Relaxed structures: Cd2HgAsI3

In Cd2HgAsI3, a fraction x of the Cd atoms was replaced by Zn. Every composition used one cell of 7 atoms with 2 of these sites, and the atoms and the lattice relaxed.

Cd2HgAsI3 (Pm), relaxed in BEEF-vdW (VASP):
{"group": "Pm", "cell": {"a": 7.728, "b": 4.713, "c": 8.07, "beta": 90.45}, "sites": [["As", "1b", 0.0815, 0.5, 0.1095], ["Cd", "1b", 0.4248, 0.5, 0.1379], ["Cd", "1b", 0.9378, 0.5, 0.4058], ["Hg", "1a", 0.008, 0, 0.9952], ["I", "1a", 0.0748, 0, 0.5931], ["I", "1a", 0.5702, 0, 0.9605], ["I", "1b", 0.5731, 0.5, 0.4673]]}

Cd2HgAsI3 (Pm), relaxed in LDA (GPAW):
{"group": "Pm", "cell": {"a": 7.223, "b": 4.494, "c": 7.555, "beta": 90.22}, "sites": [["As", "1b", 0.0774, 0.5, 0.1061], ["Cd", "1b", 0.4281, 0.5, 0.1365], ["Cd", "1b", 0.9419, 0.5, 0.4138], ["Hg", "1a", 0.993, 0, 0.9877], ["I", "1a", 0.0908, 0, 0.5994], ["I", "1a", 0.5718, 0, 0.9464], ["I", "1b", 0.567, 0.5, 0.4795]]}

ZnCdHgAsI3 (Pm), relaxed in PBEsol (our DFT code):
{"group": "Pm", "cell": {"a": 7.298, "b": 4.491, "c": 7.472, "beta": 90.48}, "sites": [["As", "1b", 0.0748, 0.5, 0.8798], ["Cd", "1b", 0.4268, 0.5, 0.8607], ["Hg", "1a", 0.9929, 0, 0.0059], ["I", "1a", 0.0705, 0, 0.4145], ["I", "1a", 0.5713, 0, 0.0581], ["I", "1b", 0.5916, 0.5, 0.5237], ["Zn", "1b", 0.9421, 0.5, 0.5879]]}

ZnCdHgAsI3 (Pm), relaxed in BEEF-vdW (VASP):
{"group": "Pm", "cell": {"a": 7.611, "b": 4.651, "c": 7.815, "beta": 90.14}, "sites": [["As", "1b", 0.0759, 0.5, 0.8776], ["Cd", "1b", 0.424, 0.5, 0.8579], ["Hg", "1a", 0.9999, 0, 0.0008], ["I", "1a", 0.0685, 0, 0.4213], ["I", "1a", 0.5655, 0, 0.0494], ["I", "1b", 0.5965, 0.5, 0.5294], ["Zn", "1b", 0.9397, 0.5, 0.5942]]}

ZnCdHgAsI3 (Pm), relaxed in LDA (GPAW):
{"group": "Pm", "cell": {"a": 7.141, "b": 4.431, "c": 7.32, "beta": 90.16}, "sites": [["As", "1b", 0.0724, 0.5, 0.8794], ["Cd", "1b", 0.4271, 0.5, 0.8606], ["Hg", "1a", 0.9877, 0, 0.0104], ["I", "1a", 0.0812, 0, 0.4135], ["I", "1a", 0.5664, 0, 0.0647], ["I", "1b", 0.5907, 0.5, 0.5179], ["Zn", "1b", 0.9447, 0.5, 0.5841]]}

Zn2HgAsI3 (Pm), relaxed in PBEsol (our DFT code):
{"group": "Pm", "cell": {"a": 7.062, "b": 4.42, "c": 7.5, "beta": 90.66}, "sites": [["As", "1b", 0.0913, 0.5, 0.8779], ["Hg", "1a", 0.9973, 0, 0.0056], ["I", "1a", 0.0671, 0, 0.4101], ["I", "1a", 0.5619, 0, 0.0397], ["I", "1b", 0.5782, 0.5, 0.5445], ["Zn", "1b", 0.4295, 0.5, 0.8616], ["Zn", "1b", 0.9448, 0.5, 0.5912]]}

Zn2HgAsI3 (Pm), relaxed in BEEF-vdW (VASP):
{"group": "Pm", "cell": {"a": 7.35, "b": 4.577, "c": 7.822, "beta": 90.33}, "sites": [["As", "1b", 0.092, 0.5, 0.8753], ["Hg", "1a", 0.0056, 0, 0.0011], ["I", "1a", 0.0639, 0, 0.4153], ["I", "1a", 0.5567, 0, 0.0344], ["I", "1b", 0.5822, 0.5, 0.5499], ["Zn", "1b", 0.4261, 0.5, 0.859], ["Zn", "1b", 0.9435, 0.5, 0.5955]]}

Zn2HgAsI3 (Pm), relaxed in LDA (GPAW):
{"group": "Pm", "cell": {"a": 6.934, "b": 4.36, "c": 7.341, "beta": 90.48}, "sites": [["As", "1b", 0.0896, 0.5, 0.8775], ["Hg", "1a", 0.9915, 0, 0.0093], ["I", "1a", 0.0773, 0, 0.4099], ["I", "1a", 0.5587, 0, 0.0455], ["I", "1b", 0.5774, 0.5, 0.5389], ["Zn", "1b", 0.4293, 0.5, 0.8616], ["Zn", "1b", 0.9463, 0.5, 0.5878]]}
